Relaxed point defects in Na4SiO4 (Cmcm)

Each is one defect in a periodic cell, named by the atoms that it adds and removes. Nearby atoms may have rearranged, and its site needn't be the most stable one. Unless it was free, the lattice is the bulk crystal's, which may come from another functional.

F in place of one O atom (FNa32O31Si8, charge +1), relaxed in r2SCAN:
72
Lattice="-8.3775 0 6.4287 -8.3775 0 -6.4287 0 -8.4736 6.4287" pbc="T T T"
O -8.38 -1.996 -3.187
Na -9.791 -0.234 -3.195
Na -6.951 -0.248 -3.196
Si -8.381 -2.751 -1.712
O -9.758 -3.637 -1.546
O -6.99 -3.614 -1.531
Na -11.268 -1.705 -1.323
Na -5.45 -1.699 -1.309
O -8.401 -1.591 -0.506
Na -11.147 -4.475 -0.028
Na -5.592 -4.46 -0.022
F -8.378 -6.583 0.283
O -12.544 -2.682 0.499
O -4.161 -2.681 0.5
Na -15.487 -2.54 1.289
Na -9.704 -2.514 1.313
Na -7.077 -2.513 1.297
Na -1.307 -2.53 1.303
O -5.587 -0.653 1.459
O -13.955 -0.65 1.505
O -11.177 -0.631 1.48
O -2.812 -0.62 1.522
O -9.778 -4.909 1.711
O -6.985 -4.888 1.701
Si -12.555 -1.502 1.685
Si -4.195 -1.5 1.684
Si -8.375 -5.683 1.773
Na -11.344 -6.777 1.974
Na -5.434 -6.787 1.963
O -8.361 -6.862 2.888
Na -13.946 -3.934 3.17
Na -2.824 -3.946 3.169
O -12.528 -2.225 3.173
O -4.224 -2.221 3.174
O -8.378 -2.034 3.247
Na -9.779 -0.254 3.195
Na -6.959 -0.265 3.192
Na -11.161 -4.018 3.257
Na -5.609 -3.999 3.256
O -12.644 -5.775 3.695
O -4.143 -5.774 3.691
Na -15.301 -5.863 4.159
Na -1.44 -5.868 4.157
O -13.982 -7.819 4.711
O -11.204 -7.796 4.696
O -5.546 -7.813 4.7
O -2.77 -7.804 4.7
Na -9.689 -5.951 4.687
Na -7.042 -5.944 4.697
Si -8.38 -2.72 4.753
Si -12.6 -6.946 4.894
Si -4.162 -6.945 4.889
O -9.753 -3.603 4.958
O -6.99 -3.574 4.978
Na -11.255 -1.704 5.089
Na -5.466 -1.698 5.101
O -8.404 -1.508 5.915
Na -15.303 -8.272 6.399
Na -9.787 -8.281 6.394
Na -6.989 -8.302 6.375
Na -1.476 -8.255 6.406
O -12.586 -6.214 6.378
O -4.177 -6.213 6.373
O -8.371 -6.529 6.487
Na -11.176 -4.448 6.465
Na -5.561 -4.431 6.475
Si -8.374 -5.786 7.956
Na -11.282 -6.803 8.224
Na -5.493 -6.812 8.203
O -9.766 -4.93 8.17
O -6.99 -4.917 8.164
O -8.366 -6.963 9.143

F in place of one O atom (FNa32O31Si8, charge -1), loosely relaxed in r2SCAN:
72
Lattice="-8.3775 0 6.4287 -8.3775 0 -6.4287 0 -8.4736 6.4287" pbc="T T T"
O -8.388 -1.71 -2.925
O -9.753 -3.638 -1.667
O -7 -3.626 -1.67
Na -11.253 -1.689 -1.666
Na -5.488 -1.701 -1.667
Si -8.381 -2.736 -1.614
O -8.387 -1.809 -0.232
Na -11.09 -4.267 -0.014
Na -5.663 -4.265 -0.019
Na -7.004 -0.001 0.014
O -12.459 -2.438 0.264
O -4.287 -2.441 0.261
Na -5.436 -6.753 1.582
Na -11.337 -6.75 1.584
O -9.752 -4.889 1.648
O -7.014 -4.895 1.615
Na -1.298 -2.458 1.641
Si -12.509 -1.487 1.631
Si -4.245 -1.49 1.628
O -13.916 -0.641 1.645
O -2.845 -0.632 1.639
Si -8.384 -5.858 1.717
Na -15.478 -2.456 1.65
Na -9.688 -2.517 1.668
Na -7.1 -2.521 1.657
O -11.144 -0.572 1.666
O -5.619 -0.589 1.667
O -12.503 -2.483 2.966
O -4.24 -2.486 2.964
Na -9.741 -8.356 3.179
Na -7.006 -8.368 3.195
O -8.36 -6.55 3.241
Na -5.628 -4.28 3.228
Na -13.944 -4.204 3.176
Na -2.813 -4.214 3.182
Na -11.142 -4.283 3.254
Na -7.05 -0.003 3.371
O -12.627 -6.011 3.491
O -4.157 -6.009 3.487
O -8.385 -1.839 3.494
Na -15.422 -6.03 4.627
Na -1.294 -6.021 4.633
O -5.604 -7.852 4.833
O -11.132 -7.83 4.821
Si -12.534 -6.98 4.847
Si -4.217 -6.977 4.845
O -13.863 -7.918 4.884
O -2.87 -7.891 4.876
Na -9.695 -5.918 4.913
Na -7.027 -5.923 4.923
O -9.783 -3.625 4.871
O -6.971 -3.621 4.864
Si -8.378 -2.768 4.87
Na -11.256 -1.73 4.857
Na -5.485 -1.745 4.851
O -12.522 -5.991 6.189
O -4.243 -5.989 6.186
O -8.379 -1.846 6.249
Na -9.752 -8.458 6.446
Na -11.226 -4.174 6.449
Na -5.527 -4.168 6.449
Na -15.376 -8.462 6.458
Na -1.371 -8.449 6.46
O -8.368 -6.629 6.582
Si -8.373 -5.663 7.922
O -9.764 -4.785 7.985
O -6.991 -4.771 7.979
Na -11.192 -6.731 8.072
Na -5.578 -6.739 8.067
O -8.359 -6.692 9.185
Na -9.693 -8.461 9.788
F -8.368 -7.706 11.472

F in place of one O atom (FNa32O31Si8, atomic moments summing to 0.4 μB), loosely relaxed in r2SCAN:
72
Lattice="-8.3775 0 6.4287 -8.3775 0 -6.4287 0 -8.4736 6.4287" pbc="T T T"
O -8.385 -1.736 -2.928
O -9.756 -3.638 -1.635
O -6.995 -3.628 -1.638
Si -8.379 -2.742 -1.601
Na -11.25 -1.702 -1.607
Na -5.488 -1.708 -1.605
O -8.384 -1.801 -0.227
Na -11.126 -4.271 -0.009
Na -5.628 -4.265 -0.012
Na -15.325 -0.071 -0.022
Na -1.419 -0.054 -0.019
O -12.489 -2.44 0.262
O -4.253 -2.442 0.259
Na -11.403 -6.803 1.606
Na -5.375 -6.799 1.603
O -9.767 -4.896 1.649
O -7.004 -4.882 1.632
Na -15.479 -2.479 1.645
Na -1.295 -2.485 1.646
Si -12.535 -1.484 1.624
Si -4.218 -1.486 1.622
O -13.943 -0.635 1.635
O -2.816 -0.626 1.63
Na -9.705 -2.47 1.657
Na -7.073 -2.469 1.659
O -11.17 -0.567 1.658
O -5.591 -0.581 1.66
Si -8.38 -5.725 1.834
O -12.522 -2.472 2.963
O -4.212 -2.476 2.96
Na -9.766 -8.433 3.215
Na -6.983 -8.443 3.229
O -8.365 -6.636 3.19
Na -11.191 -4.284 3.246
Na -5.574 -4.269 3.23
Na -13.95 -4.177 3.172
Na -2.807 -4.196 3.183
O -12.648 -6.008 3.49
O -4.141 -6.006 3.487
O -8.388 -1.795 3.499
Na -15.374 -5.973 4.533
Na -1.337 -5.967 4.537
O -11.133 -7.819 4.817
O -5.606 -7.843 4.826
Si -12.543 -6.982 4.843
Si -4.212 -6.979 4.842
O -9.769 -3.647 4.814
O -6.983 -3.636 4.81
Si -8.38 -2.768 4.847
Na -5.461 -1.76 4.79
Na -11.271 -1.746 4.792
O -13.863 -7.933 4.871
O -2.87 -7.903 4.865
Na -9.703 -5.942 4.921
Na -7.024 -5.945 4.922
O -12.529 -5.998 6.188
O -4.242 -5.994 6.187
O -8.384 -1.855 6.232
Na -11.194 -4.177 6.436
Na -5.561 -4.167 6.434
Na -9.757 -8.455 6.453
Na -6.998 -8.465 6.45
O -8.368 -6.637 6.581
Si -8.373 -5.689 7.933
Na -5.597 -6.723 8.047
O -9.763 -4.812 8.006
O -6.998 -4.789 7.997
Na -11.187 -6.72 8.053
O -8.357 -6.735 9.194
Na -7.031 -8.461 9.788
Na -9.717 -8.447 9.773
F -8.362 -7.406 11.766
